Relaxed crystal structures

Na5Li3Ti2S8 (C2/c), relaxed in r2SCANh:
{"group": "C2/c", "cell": {"a": 17.571, "b": 9.631, "c": 12.096, "beta": 133.41}, "sites": [["Na", "4e", 0, 0.5082, 0.25], ["Na", "8f", 0.0999, 0.0141, 0.7348], ["Na", "8f", 0.1467, 0.254, 0.5158], ["Li", "4c", 0.25, 0.25, 0], ["Li", "8f", 0.193, 0.4985, 0.7588], ["Ti", "8f", 0.0838, 0.265, 0.0326], ["S", "8f", 0.0856, 0.2965, 0.6763], ["S", "8f", 0.1144, 0.2801, 0.248], ["S", "8f", 0.1287, 0.0543, 0.0075], ["S", "8f", 0.1788, 0.4371, 0.0502]]}

Na4SnS4 (P-421c), relaxed in r2SCANh:
{"group": "P-42_1c", "cell": {"a": 7.813, "c": 6.96}, "sites": [["Sn", "2a", 0, 0, 0], ["S", "8e", 0.0943, 0.239, 0.1891], ["Na", "8e", 0.197, 0.5921, 0.03]]}

Na4SiS4 (P-421c), relaxed in r2SCANh:
{"group": "P-42_1c", "cell": {"a": 7.631, "c": 6.796}, "sites": [["Si", "2a", 0, 0, 0], ["S", "8e", 0.0841, 0.217, 0.176], ["Na", "8e", 0.2002, 0.5908, 0.0298]]}

NaLi3SiS4 (Aea2), relaxed in r2SCANh:
{"group": "Aea2", "cell": {"a": 6.041, "b": 10.794, "c": 11.445}, "sites": [["Si", "4a", 0, 0, 0], ["Na", "4a", 0, 0, 0.2941], ["Li", "4a", 0, 0, 0.7293], ["Li", "8b", 0.0335, 0.2809, 0.009], ["S", "8b", 0.2204, 0.1054, 0.1074], ["S", "8b", 0.1645, 0.8709, 0.8898]]}

NaLi3SiS4 (Cc), relaxed in r2SCANh:
{"group": "Cc", "cell": {"a": 11.041, "b": 10.579, "c": 6.079, "beta": 94.91}, "sites": [["Na", "4a", 0, 0.1524, 0], ["Li", "4a", 0.0744, 0.2184, 0.5211], ["Li", "4a", 0.2403, 0.4731, 0.5576], ["Li", "4a", 0.3432, 0.0381, 0.5181], ["Si", "4a", 0.2996, 0.2446, 0.0345], ["S", "4a", 0.1712, 0.3294, 0.2323], ["S", "4a", 0.2121, 0.1162, 0.8022], ["S", "4a", 0.3843, 0.3958, 0.8714], ["S", "4a", 0.4403, 0.1443, 0.2189]]}

NaLi2MgAlS4 (Cc), relaxed in r2SCANh:
{"group": "Cc", "cell": {"a": 10.359, "b": 10.703, "c": 6.353, "beta": 97.45}, "sites": [["Na", "4a", 0, 0.1447, 0], ["Mg", "4a", 0.1069, 0.1947, 0.5328], ["Li", "4a", 0.2318, 0.4847, 0.5802], ["Li", "4a", 0.4003, 0.0447, 0.5365], ["Al", "4a", 0.3241, 0.2278, 0.0447], ["S", "4a", 0.1981, 0.3128, 0.2689], ["S", "4a", 0.2345, 0.0829, 0.8149], ["S", "4a", 0.3969, 0.3956, 0.8791], ["S", "4a", 0.503, 0.1376, 0.2265]]}

NaLi2BeAlS4 (Cc), relaxed in r2SCANh:
{"group": "Cc", "cell": {"a": 9.771, "b": 10.677, "c": 6.1, "beta": 98.41}, "sites": [["Na", "4a", 0, 0.1436, 0], ["Be", "4a", 0.0998, 0.2107, 0.5384], ["Li", "4a", 0.2291, 0.4866, 0.5985], ["Li", "4a", 0.3875, 0.0522, 0.5041], ["Al", "4a", 0.3242, 0.2254, 0.0369], ["S", "4a", 0.2, 0.2995, 0.2932], ["S", "4a", 0.2248, 0.098, 0.7705], ["S", "4a", 0.4157, 0.3947, 0.9056], ["S", "4a", 0.5179, 0.1301, 0.2076]]}

NaLi2BeAlS4 (P21), no spin, relaxed in r2SCANh:
{"group": "P2_1", "cell": {"a": 6.482, "b": 7.893, "c": 6.782, "beta": 88.66}, "sites": [["Na", "2a", -0.0138, 0, 0.4971], ["Al", "2a", 0.8253, 0.2436, 0.8897], ["Be", "2a", 0.3243, 0.01, 0.8753], ["Li", "2a", 0.346, 0.4915, 0.837], ["Li", "2a", 0.8227, 0.7674, 0.8632], ["S", "2a", 0.2995, -0.0063, 0.1965], ["S", "2a", 0.3567, 0.5205, 0.211], ["S", "2a", 0.8111, 0.2741, 0.2218], ["S", "2a", 0.8443, 0.7277, 0.2277]]}

NaLi2MgAlS4 (P21), relaxed in r2SCANh:
{"group": "P2_1", "cell": {"a": 6.968, "b": 8.056, "c": 6.749, "beta": 87.68}, "sites": [["Na", "2a", 0.9909, 0, 0.4903], ["Al", "2a", 0.8335, 0.2424, 0.8854], ["Mg", "2a", 0.3436, 0.0061, 0.8385], ["Li", "2a", 0.346, 0.4856, 0.8321], ["Li", "2a", 0.8331, 0.7506, 0.8609], ["S", "2a", 0.3085, 0.979, 0.2072], ["S", "2a", 0.3124, 0.512, 0.2183], ["S", "2a", 0.8251, 0.2467, 0.2233], ["S", "2a", 0.858, 0.744, 0.2391]]}

NaLi2BeAlS4 (C2), relaxed in r2SCANh:
{"group": "C2", "cell": {"a": 13.455, "b": 7.662, "c": 6.651, "beta": 90.74}, "sites": [["Na", "2a", 0, 0.01, 0], ["Na", "2b", 0, 0.2845, 0.5], ["Al", "4c", 0.6857, 0.2514, 0.8165], ["Be", "4c", 0.6905, 0.0273, 0.3132], ["Li", "4c", 0.6761, 0.493, 0.3467], ["Li", "4c", 0.6805, 0.7888, 0.8399], ["S", "4c", 0.8567, 1.0133, 0.3094], ["S", "4c", 0.8568, 0.5276, 0.3809], ["S", "4c", 0.8546, 0.2802, 0.811], ["S", "4c", 0.8615, 0.7415, 0.8598]]}

Na2Li4MgBeAl2S8 (P1), no spin, relaxed in r2SCANh:
{"group": "P1", "cell": {"a": 6.679, "b": 7.971, "c": 6.812, "alpha": 89.62, "beta": 87.67, "gamma": 89.61}, "sites": [["Na", "1a", 0.482, 0.26, 0.495], ["Na", "1a", 0.5091, 0.776, 0.5085], ["Al", "1a", 0.8324, 0.2538, 0.8637], ["Al", "1a", 0.168, 0.77, 0.1422], ["Be", "1a", 0.3313, 0.0262, 0.8974], ["Mg", "1a", 0.6706, 0.5301, 0.1225], ["Li", "1a", 0.3258, 0.5048, 0.8594], ["Li", "1a", 0.6652, 1.0032, 0.1278], ["Li", "1a", 0.8546, 0.7798, 0.821], ["Li", "1a", 0.1523, 0.2725, 0.1636], ["S", "1a", 0.3232, 1.0085, 0.2198], ["S", "1a", 0.6894, 0.4979, 0.7613], ["S", "1a", 0.3243, 0.536, 0.2451], ["S", "1a", 0.6406, 0.0329, 0.7723], ["S", "1a", 0.8047, 0.2613, 0.1977], ["S", "1a", 0.2088, 0.793, 0.8114], ["S", "1a", 0.8439, 0.7703, 0.2269], ["S", "1a", 0.1672, 0.2385, 0.7946]]}

NaLi2BeAlS4 (P21), relaxed in r2SCANh:
{"group": "P2_1", "cell": {"a": 6.539, "b": 7.812, "c": 6.813, "beta": 87.62}, "sites": [["Na", "2a", 0.4816, 0.26, 0.4948], ["Al", "2a", 0.8311, 0.2536, 0.8664], ["Be", "2a", 0.3296, 0.0183, 0.8963], ["Li", "2a", 0.3316, 0.4987, 0.8638], ["Li", "2a", 0.8469, 0.7723, 0.8389], ["S", "2a", 0.3137, 0.0012, 0.22], ["S", "2a", 0.3582, 0.5269, 0.2257], ["S", "2a", 0.7947, 0.2833, 0.1962], ["S", "2a", 0.8322, 0.7342, 0.2076]]}

Na4SiSe4 (Pnma), relaxed in r2SCANh:
{"group": "Pnma", "cell": {"a": 14.301, "b": 9.137, "c": 7.163}, "sites": [["Na", "4a", 0, 0, 0], ["Na", "4c", 0.0466, 0.25, 0.4918], ["Na", "8d", 0.2331, 0.5517, 0.3601], ["Si", "4c", 0.3346, 0.25, 0.2769], ["Se", "4c", 0.1823, 0.25, 0.1798], ["Se", "4c", 0.3586, 0.25, 0.5907], ["Se", "8d", 0.0961, 0.5471, 0.657]]}

Na4SiSe4 (P-43n), relaxed in r2SCANh:
{"group": "P-43n", "cell": {"a": 12.103}, "sites": [["Na", "8e", 0.1498, 0.1498, 0.1498], ["Na", "24i", 0.0896, 0.3517, 0.8683], ["Si", "2a", 0, 0, 0], ["Si", "6c", 0.25, 0.5, 0], ["Se", "8e", 0.3921, 0.3921, 0.3921], ["Se", "24i", 0.1024, 0.3518, 0.6194]]}

NaLi2BeAlS4 (C2/m), relaxed in r2SCANh:
{"group": "C2/m", "cell": {"a": 13.406, "b": 7.449, "c": 6.847, "beta": 91.7}, "sites": [["Na", "2c", 0, 0, 0.5], ["Na", "2d", 0, 0.5, 0.5], ["Al", "4i", 0.3238, 0, 0.8616], ["Be", "4i", 0.83, 0, 0.8747], ["Li", "8j", 0.0773, 0.2554, 0.8759], ["S", "4i", 0.3234, 0, 0.1926], ["S", "4i", 0.8393, 0, 0.1927], ["S", "8j", 0.0952, 0.2461, 0.2353]]}

NaLi2BeAlS4 (Pc), relaxed in r2SCANh:
{"group": "Pn", "cell": {"a": 7.265, "b": 6.828, "c": 6.532, "beta": 87.47}, "sites": [["Al", "2a", 0, 0.8365, 0], ["Be", "2a", 0.4966, 0.8389, -0.0209], ["Na", "2a", 0.2386, 0.2552, 1.0505], ["Li", "2a", 0.752, 0.2715, 1.0098], ["Li", "2a", 0.533, 0.545, 0.2352], ["S", "2a", 0.0162, 0.8985, 0.3337], ["S", "2a", 0.4885, 0.8857, 0.3087], ["S", "2a", 0.2574, 0.666, 0.8981], ["S", "2a", 0.7506, 0.6436, 0.9369]]}
